Relaxed point defects in InAl3P4 (P-43m)

Each is one defect in a periodic cell, named by the atoms that it adds and removes. Nearby atoms may have rearranged, and its site needn't be the most stable one. Unless it was free, the lattice is the bulk crystal's, which may come from another functional.

Pb in place of one P atom (Al18In6P23Pb, charge -1), loosely relaxed in r2SCAN:
48
Lattice="-5.5804 -5.5804 5.5804 -5.5804 5.5804 5.5804 -5.5804 0 -11.1607" pbc="T T T"
P -7.085 1.464 -7.017
Al -8.276 -2.669 -5.707
In -11.147 -0.018 -5.575
In -5.548 0.036 -5.626
Al -8.392 2.783 -5.572
Pb -9.65 -4.072 -4.072
P -6.987 -1.395 -4.144
P -9.706 1.454 -4.13
Al -5.594 -2.784 -2.79
Al -8.373 0.001 -2.798
Al -2.792 -0.013 -2.819
Al -5.546 2.748 -2.801
Al -11.151 2.783 -2.818
Al -11.281 -2.668 -2.696
P -4.12 -1.465 -1.467
P -7.03 1.444 -1.457
P -12.578 1.462 -1.493
P -6.997 -4.137 -1.412
P -9.719 -1.394 -1.408
P -9.696 4.049 -1.409
Al -8.369 -2.779 -0.011
In -11.18 0.039 0.046
In -5.57 -0.015 -0.017
Al -8.374 2.742 0.031
P -9.675 -4.135 1.43
P -7.041 -1.438 1.447
P -4.122 1.461 1.406
P -12.569 -1.52 1.462
P -9.706 1.45 1.504
P -7.032 4.096 1.454
Al -2.783 0.031 2.732
Al -5.599 -2.778 2.787
Al -8.371 -0.007 2.806
Al -5.571 2.757 2.772
Al -13.851 -0.134 2.895
P -4.122 -1.394 4.049
P -7.075 -4.128 4.075
P -9.706 -1.462 4.122
P -7.033 1.443 4.13
P -4.129 4.076 4.08
In -5.639 5.516 5.502
Al -8.361 -2.787 5.561
In -11.141 -0.011 5.612
Al -8.387 2.767 5.583
P -7.1 -1.395 7.032
P -7.07 4.087 7.018
P -9.727 1.467 7.054
Al -8.405 0.031 8.385

Pb in place of one P atom (Al18In6P23Pb, charge +1), relaxed in r2SCAN:
48
Lattice="-5.5804 -5.5804 5.5804 -5.5804 5.5804 5.5804 -5.5804 0 -11.1607" pbc="T T T"
P -7.058 -1.463 -9.619
P -7.105 1.457 -6.964
Al -8.223 -2.636 -5.769
In -11.144 0.009 -5.558
In -5.514 0.042 -5.599
Al -8.368 2.786 -5.504
P -6.979 -1.409 -4.142
P -9.693 1.452 -4.108
Pb -9.555 -4.018 -4.005
Al -8.349 -0.002 -2.798
Al -2.787 -0.003 -2.802
Al -5.526 2.743 -2.769
Al -11.088 2.782 -2.774
Al -11.422 -2.685 -2.713
P -9.708 -1.481 -1.497
P -12.539 1.462 -1.496
P -7.007 -4.119 -1.443
P -15.229 -1.412 -1.409
P -4.105 -1.447 -1.446
P -7.019 1.44 -1.444
P -9.666 4.049 -1.366
Al -8.36 -2.784 -0.01
In -11.137 0.004 0.019
In -5.565 0.003 0.007
Al -8.331 2.74 0.064
P -7.047 -1.426 1.447
P -4.127 1.494 1.448
P -9.655 -4.117 1.453
P -12.514 -1.531 1.461
P -9.687 1.436 1.491
P -7.007 4.132 1.484
Al -5.587 -2.733 2.77
Al -8.354 0.011 2.818
Al -2.819 0.072 2.789
Al -11.142 2.794 2.782
Al -5.566 2.806 2.816
Al -13.797 -0.224 2.921
P -7.068 -4.045 4.117
P -9.704 -1.437 4.125
P -4.136 -1.384 4.07
P -7.017 1.476 4.154
In -5.879 5.367 5.369
Al -8.411 -2.732 5.6
In -11.141 0.003 5.599
Al -8.38 2.786 5.598
P -7.129 -1.355 7.03
P -9.74 1.493 7.055
Al -8.39 0.096 8.379

Pb in place of one P atom (Al18In6P23Pb, charge +3, atomic moments summing to 0.9 μB), relaxed in r2SCAN:
48
Lattice="-5.5804 -5.5804 5.5804 -5.5804 5.5804 5.5804 -5.5804 0 -11.1607" pbc="T T T"
P -7.061 -1.469 -9.652
P -7.101 1.415 -6.99
Al -8.114 -2.511 -5.911
In -5.519 0.043 -5.591
Al -8.402 2.761 -5.544
P -7.014 -1.441 -4.13
P -9.71 1.436 -4.133
Pb -9.421 -3.899 -3.832
Al -8.366 0.026 -2.806
Al -2.791 -0.026 -2.796
Al -5.53 2.726 -2.773
Al -11.121 2.763 -2.824
Al -11.519 -2.519 -2.55
P -7.06 -4.113 -1.495
P -15.233 -1.458 -1.468
P -9.695 -1.467 -1.48
P -4.126 -1.457 -1.461
P -12.573 1.426 -1.519
P -7.031 1.44 -1.46
P -9.726 4.029 -1.381
Al -8.38 -2.801 0.017
In -11.152 0.034 0.028
In -5.585 -0.014 -0.011
Al -8.335 2.728 0.049
P -12.526 -1.554 1.411
P -7.054 -1.45 1.431
P -4.148 1.474 1.425
P -9.668 -4.142 1.462
P -9.685 1.425 1.474
P -7.033 4.129 1.457
Al -5.606 -2.769 2.745
Al -2.837 0.052 2.74
Al -8.354 -0.015 2.799
Al -11.118 2.78 2.766
Al -5.593 2.779 2.774
Al -13.666 -0.397 3.052
P -7.059 -4.069 4.111
P -9.708 -1.454 4.101
P -4.173 -1.396 4.056
P -7.039 1.465 4.122
In -5.859 5.318 5.313
Al -8.425 -2.773 5.578
In -11.137 -0.036 5.588
In -5.591 0.027 5.572
Al -8.388 2.781 5.559
P -7.123 -1.38 6.993
P -9.752 1.493 7.011
Al -8.433 0.067 8.329

Pb in place of one P atom (Al18In6P23Pb, atomic moments summing to 0.5 μB), loosely relaxed in r2SCAN:
48
Lattice="-5.5804 -5.5804 5.5804 -5.5804 5.5804 5.5804 -5.5804 0 -11.1607" pbc="T T T"
P -7.06 -1.471 -9.661
P -7.09 1.461 -6.984
Al -8.246 -2.648 -5.743
In -11.146 0.004 -5.562
In -5.527 0.042 -5.6
Al -8.374 2.789 -5.533
P -6.986 -1.402 -4.138
P -9.695 1.457 -4.115
Pb -9.605 -4.053 -4.048
Al -5.576 -2.78 -2.788
Al -8.359 0.004 -2.79
Al -2.779 -0.006 -2.798
Al -5.532 2.748 -2.78
Al -11.117 2.786 -2.79
Al -11.353 -2.672 -2.698
P -4.108 -1.452 -1.451
P -12.552 1.464 -1.488
P -7.003 -4.126 -1.425
P -15.252 -1.451 -1.446
P -9.712 -1.434 -1.446
P -7.019 1.445 -1.442
P -9.681 4.054 -1.381
Al -8.362 -2.778 -0.006
In -11.149 0.025 0.038
In -5.561 -0.002 0.004
Al -8.349 2.747 0.052
P -4.124 1.487 1.437
P -9.658 -4.124 1.452
P -12.535 -1.522 1.465
P -7.043 -1.427 1.453
P -9.693 1.45 1.504
P -7.015 4.117 1.476
Al -5.591 -2.751 2.782
Al -8.363 0.005 2.819
Al -2.802 0.057 2.768
Al -5.565 2.794 2.809
Al -13.82 -0.183 2.911
P -7.066 -4.08 4.106
P -9.706 -1.445 4.133
P -4.132 -1.382 4.064
P -7.025 1.466 4.145
In -5.735 5.471 5.471
Al -8.385 -2.753 5.586
In -11.14 0.005 5.613
Al -8.375 2.788 5.596
P -7.112 -1.371 7.035
P -9.726 1.487 7.059
Al -8.392 0.068 8.388

Pb in place of one P atom (Al18In6P23Pb, charge +2, atomic moments summing to 0.5 μB), relaxed in r2SCAN:
48
Lattice="-5.5804 -5.5804 5.5804 -5.5804 5.5804 5.5804 -5.5804 0 -11.1607" pbc="T T T"
P -7.076 -1.468 -9.622
P -7.139 1.433 -6.938
Al -8.11 -2.616 -5.802
In -11.157 0.01 -5.561
In -5.508 0.072 -5.586
Al -8.406 2.788 -5.513
P -6.963 -1.393 -4.136
P -9.705 1.45 -4.113
Pb -9.551 -3.908 -3.975
Al -8.354 0.015 -2.805
Al -2.789 -0.002 -2.796
Al -5.533 2.75 -2.769
Al -11.102 2.784 -2.805
Al -11.482 -2.663 -2.616
P -7.035 -4.088 -1.477
P -9.703 -1.479 -1.5
P -12.528 1.44 -1.528
P -7.027 1.451 -1.451
P -15.246 -1.414 -1.421
P -4.11 -1.441 -1.445
P -9.695 4.079 -1.395
Al -8.367 -2.767 0.007
In -11.127 0.023 0.007
In -5.572 0.01 0.005
Al -8.336 2.754 0.047
P -12.521 -1.523 1.425
P -7.041 -1.426 1.449
P -9.652 -4.104 1.462
P -9.685 1.443 1.475
P -4.136 1.487 1.459
P -7.024 4.141 1.471
Al -5.592 -2.747 2.773
Al -8.352 0.013 2.81
Al -2.842 0.048 2.796
Al -11.119 2.811 2.768
Al -5.583 2.803 2.805
Al -13.698 -0.287 2.991
P -7.072 -4.045 4.123
P -9.707 -1.435 4.116
P -4.141 -1.427 4.109
P -7.023 1.472 4.149
In -5.891 5.356 5.367
Al -8.424 -2.744 5.602
In -11.145 -0.006 5.591
Al -8.386 2.786 5.585
P -7.123 -1.378 7.031
P -9.749 1.497 7.037
Al -8.411 0.081 8.36
